Relaxed structures: P-62m TaN(10-11) on Fm-3m YB12(100)

2 cells of TaN(10-11) on 2 of YB12(100), with [1-210] along [011]; the film is strained by +2.0% and −1.1% in the plane and −0.1% along its normal. The learned potential PET-MAD placed the film on the substrate, for up to three pairs of terminations. DFT then relaxed up to 6 Å on each side of the interface, with the rest of the substrate held and the rest of the film rigid, and the same atoms of each slab alone.

The interface (72 B, 30 N, 30 Ta and 6 Y atoms), relaxed in r2SCAN+rVV10:
138
Lattice="5.2946 0 0 0 10.5893 0 0 0 35.84" pbc="T T F"
B 3.713 0.28 6.638
B 5.015 1.573 6.631
B 3.713 5.575 6.638
B 5.015 6.868 6.631
Y 2.63 2.656 6.757
Y 2.63 7.951 6.757
B 2.045 0.102 6.882
B 5.193 3.235 6.897
B 2.045 5.396 6.882
B 5.193 8.53 6.897
B 0.921 0.936 7.843
B 0.979 4.314 7.756
B 4.359 4.371 7.842
B 0.921 6.231 7.843
B 0.979 9.609 7.756
B 4.359 9.666 7.842
B 4.457 0.84 8.086
B 4.457 6.134 8.086
B 1.785 1.75 9.123
B 1.762 3.53 9.092
B 3.543 3.509 9.12
B 1.785 7.045 9.123
B 1.762 8.825 9.092
B 3.543 8.803 9.12
B 3.573 1.72 9.253
B 3.573 7.015 9.253
B 2.601 0.832 10.414
B 0.878 2.668 10.386
B 4.462 2.693 10.413
B 2.627 4.416 10.386
Y 0.009 5.285 10.389
B 2.601 6.127 10.414
B 0.878 7.962 10.386
B 4.462 7.988 10.413
B 2.627 9.711 10.386
Y 0.009 10.58 10.389
B 1.753 1.753 11.653
B 3.542 1.753 11.653
B 1.753 3.542 11.653
B 3.542 3.542 11.653
B 1.753 7.048 11.653
B 3.542 7.048 11.653
B 1.753 8.836 11.653
B 3.542 8.836 11.653
B 0.87 6.172 12.817
B 0.87 0.886 12.866
B 4.367 0.898 12.906
B 0.885 4.381 12.904
B 4.375 4.396 12.873
B 4.388 6.19 12.856
B 0.928 9.701 12.878
B 4.407 9.707 12.873
Y 2.621 7.927 14.035
Y 2.639 2.642 14.124
B 5.246 3.472 14.125
B 3.467 5.315 14.113
B 1.768 5.353 14.106
B 0.019 7.085 14.086
B 0.091 8.807 14.088
B 1.766 -0.001 14.192
B 5.293 1.764 14.165
B 3.465 10.587 14.156
B 4.335 9.574 15.22
B 0.82 4.451 15.312
B 4.277 4.338 15.372
B 4.43 6.146 15.382
B 0.882 6.232 15.372
B 4.567 0.74 15.521
B 0.995 0.994 15.469
B 0.673 9.821 15.607
B 1.811 7.185 16.424
B 3.528 7.214 16.358
B 3.64 1.634 16.64
B 3.413 3.372 16.628
B 1.997 2.022 16.662
B 1.615 3.821 16.691
B 4.407 8.769 16.821
B 0.944 8.661 16.928
Ta 0.023 6.438 17.706
N 3.723 9.616 17.807
N 0.941 4.426 17.893
Ta 0.03 2.409 18.042
Ta 2.683 7.884 18.343
Ta 2.688 0.553 18.581
N 0.649 0.571 18.718
N 3.471 5.858 18.793
Ta 2.666 4 18.918
Ta 0.066 9.202 19.059
N 3.699 2.084 19.517
N 0.974 7.25 19.5
N 1.075 2.913 20.084
N 3.759 8.154 20.2
Ta 0.06 1.1 20.646
Ta 2.728 6.351 20.681
Ta 0.057 4.297 21.131
N 3.316 4.322 21.07
N 0.656 9.635 21.094
Ta 2.704 9.619 21.102
Ta 2.701 2.307 21.42
Ta 0.057 7.595 21.465
N 3.754 0.508 22.021
N 1.094 5.776 22.016
N 1.114 1.321 22.547
N 3.757 6.601 22.576
Ta 2.712 4.795 23.098
Ta 0.068 10.103 23.097
Ta 0.053 2.775 23.502
N 3.292 2.775 23.499
N 0.645 8.069 23.499
Ta 2.7 8.07 23.502
Ta 2.723 0.746 23.903
Ta 0.075 6.041 23.903
N 1.115 4.219 24.449
N 3.763 9.514 24.449
N 3.764 5.046 24.988
N 1.117 10.341 24.988
Ta 2.722 3.234 25.546
Ta 0.075 8.529 25.546
Ta 0.042 1.177 25.949
N 3.292 1.207 25.945
N 0.645 6.502 25.945
Ta 2.689 6.471 25.949
Ta 0.068 4.47 26.335
Ta 2.715 9.764 26.335
N 1.111 2.656 26.86
N 3.759 7.951 26.86
N 3.733 3.502 27.453
N 1.085 8.797 27.453
Ta 2.735 1.556 27.996
Ta 0.087 6.85 27.996
Ta 2.686 5.032 28.355
Ta 0.039 10.327 28.355
N 0.685 4.863 28.457
N 3.332 10.158 28.457
Ta 0.119 2.826 28.628
Ta 2.766 8.121 28.628
N 1.062 1.19 29.229
N 3.71 6.484 29.229

The strained slab of P-62m TaN(10-11) alone (30 N and 30 Ta atoms), relaxed in r2SCAN+rVV10:
60
Lattice="5.2946 0 0 0 10.5893 0 0 0 25.6" pbc="T T F"
N 1.06 4.311 7.092
N 3.707 9.605 7.092
Ta 0.095 2.688 7.646
Ta 2.742 7.982 7.646
N 0.665 0.61 7.91
N 3.312 5.905 7.909
Ta 2.679 0.465 7.975
Ta 0.031 5.76 7.975
Ta 2.729 3.906 8.279
Ta 0.081 9.201 8.279
N 3.728 1.992 8.88
N 1.081 7.286 8.88
N 1.095 2.836 9.434
N 3.742 8.131 9.434
Ta 0.045 1.023 9.955
Ta 2.692 6.317 9.955
Ta 0.023 4.292 10.376
N 3.267 4.285 10.359
N 0.619 9.58 10.359
Ta 2.67 9.586 10.376
Ta 2.694 2.261 10.749
Ta 0.047 7.556 10.749
N 3.738 0.454 11.322
N 1.091 5.748 11.322
N 1.091 1.268 11.848
N 3.739 6.562 11.848
Ta 2.693 4.749 12.39
Ta 0.046 10.044 12.39
Ta 0.031 2.721 12.797
N 3.27 2.72 12.795
N 0.623 8.014 12.795
Ta 2.678 8.015 12.797
Ta 2.701 0.691 13.198
Ta 0.054 5.986 13.198
N 1.093 4.164 13.745
N 3.741 9.459 13.745
N 3.743 4.991 14.284
N 1.095 10.286 14.284
Ta 2.701 3.179 14.842
Ta 0.053 8.474 14.842
Ta 0.02 1.122 15.245
N 3.27 1.153 15.241
N 0.623 6.447 15.241
Ta 2.667 6.416 15.245
Ta 0.046 4.415 15.631
Ta 2.693 9.709 15.631
N 1.089 2.602 16.156
N 3.737 7.896 16.156
N 3.711 3.447 16.749
N 1.063 8.742 16.749
Ta 2.713 1.501 17.291
Ta 0.065 6.795 17.291
Ta 2.664 4.977 17.651
Ta 0.017 10.272 17.651
N 0.663 4.808 17.753
N 3.31 10.103 17.753
Ta 0.097 2.772 17.924
Ta 2.744 8.066 17.924
N 1.041 1.135 18.525
N 3.688 6.429 18.525

The interface (72 B, 30 N, 30 Ta and 6 Y atoms), relaxed in r2SCAN+rVV10:
138
Lattice="5.2946 0 0 0 10.5893 0 0 0 35.84" pbc="T T F"
B 4.696 0.597 6.635
B 1.008 1.003 6.588
B 4.295 4.289 6.586
B 0.596 4.701 6.62
B 4.696 5.892 6.635
B 1.008 6.298 6.588
B 4.295 9.584 6.586
B 0.596 9.996 6.62
B 1.986 1.983 7.447
B 3.313 3.313 7.445
B 1.986 7.278 7.447
B 3.313 8.607 7.445
B 1.616 3.678 7.639
B 1.616 8.973 7.639
B 3.682 1.615 7.653
B 3.682 6.91 7.653
B 2.629 0.864 8.874
B 0.867 2.636 8.873
B 4.432 2.663 8.874
B 2.654 4.429 8.873
B 2.629 6.158 8.874
B 0.867 7.931 8.873
B 4.432 7.957 8.874
B 2.654 9.723 8.873
Y 0 5.292 9.064
Y 0 10.586 9.064
B 1.737 1.737 10.141
B 3.558 3.559 10.14
B 1.737 7.032 10.141
B 3.558 8.854 10.14
B 3.52 1.776 10.164
B 1.779 3.517 10.17
B 3.52 7.071 10.164
B 1.779 8.812 10.17
B 0.894 0.894 11.379
B 4.4 0.894 11.379
B 0.894 4.4 11.379
B 4.4 4.4 11.379
B 0.894 6.189 11.379
B 4.4 6.189 11.379
B 0.894 9.695 11.379
B 4.4 9.695 11.379
B 0.001 1.802 12.634
B 5.256 3.514 12.647
B 1.784 5.306 12.641
B 5.259 7.079 12.649
B 0.02 8.783 12.618
B 1.819 10.56 12.615
B 3.518 10.581 12.627
Y 2.642 2.647 12.691
B 3.5 5.323 12.675
Y 2.663 7.95 12.664
B 0.893 0.848 13.857
B 4.398 0.905 13.866
B 0.845 4.411 13.881
B 0.9 6.211 13.889
B 0.962 9.654 13.87
B 4.485 9.704 13.867
B 4.33 4.401 13.953
B 4.413 6.206 13.991
B 1.735 1.688 15.068
B 3.544 1.747 15.097
B 1.602 3.539 15.117
B 1.768 7.053 15.115
B 3.729 8.89 15.144
B 1.836 8.843 15.171
B 3.434 3.578 15.25
B 3.583 7.079 15.306
B 2.739 10.012 15.984
B 0.658 2.464 16.079
Y 5.127 5.207 16.238
Y 0.121 10.485 16.253
B 2.373 6.208 16.441
B 2.806 1.058 16.501
B 4.261 2.452 16.533
B 2.337 4.42 16.453
B 4.67 8.096 16.491
B 1.164 7.765 16.591
N 1.776 3.864 17.81
N 4.263 8.949 17.758
Ta 0.7 2.087 18.323
Ta 3.22 7.293 18.313
Ta 3.192 10.535 18.634
N 1.146 10.577 18.644
N 4.029 5.282 18.744
Ta 0.741 5.205 18.943
Ta 3.37 3.295 19.031
Ta 0.625 8.567 19.065
N 4.303 1.399 19.595
N 1.725 6.751 19.717
N 1.765 2.249 20.189
N 4.391 7.536 20.191
Ta 0.664 0.451 20.685
Ta 3.368 5.739 20.723
N 3.925 3.7 21.118
N 1.252 9.021 21.119
Ta 3.309 8.995 21.122
Ta 0.697 3.694 21.163
Ta 3.329 1.681 21.5
Ta 0.686 7 21.545
N 1.75 5.176 22.104
N 4.365 10.457 22.064
N 1.728 0.691 22.601
N 4.387 5.983 22.616
Ta 3.341 4.166 23.158
Ta 0.682 9.475 23.153
Ta 0.675 2.144 23.562
N 3.914 2.143 23.56
N 1.267 7.438 23.56
Ta 3.322 7.439 23.562
Ta 3.345 0.115 23.963
Ta 0.698 5.409 23.963
N 1.738 3.588 24.509
N 4.385 8.882 24.509
N 4.386 4.415 25.049
N 1.739 9.71 25.049
Ta 3.344 2.603 25.607
Ta 0.697 7.898 25.607
Ta 0.664 0.545 26.01
N 3.914 0.576 26.006
Ta 3.311 5.84 26.01
N 1.267 5.871 26.006
Ta 0.69 3.838 26.395
Ta 3.337 9.133 26.395
N 1.733 2.025 26.921
N 4.381 7.32 26.921
N 4.355 2.871 27.513
N 1.707 8.166 27.513
Ta 3.357 0.924 28.056
Ta 0.709 6.219 28.056
Ta 3.308 4.401 28.416
Ta 0.661 9.696 28.416
N 1.307 4.232 28.518
N 3.954 9.526 28.518
Ta 0.741 2.195 28.689
Ta 3.388 7.49 28.689
N 1.685 0.558 29.29
N 4.332 5.853 29.29
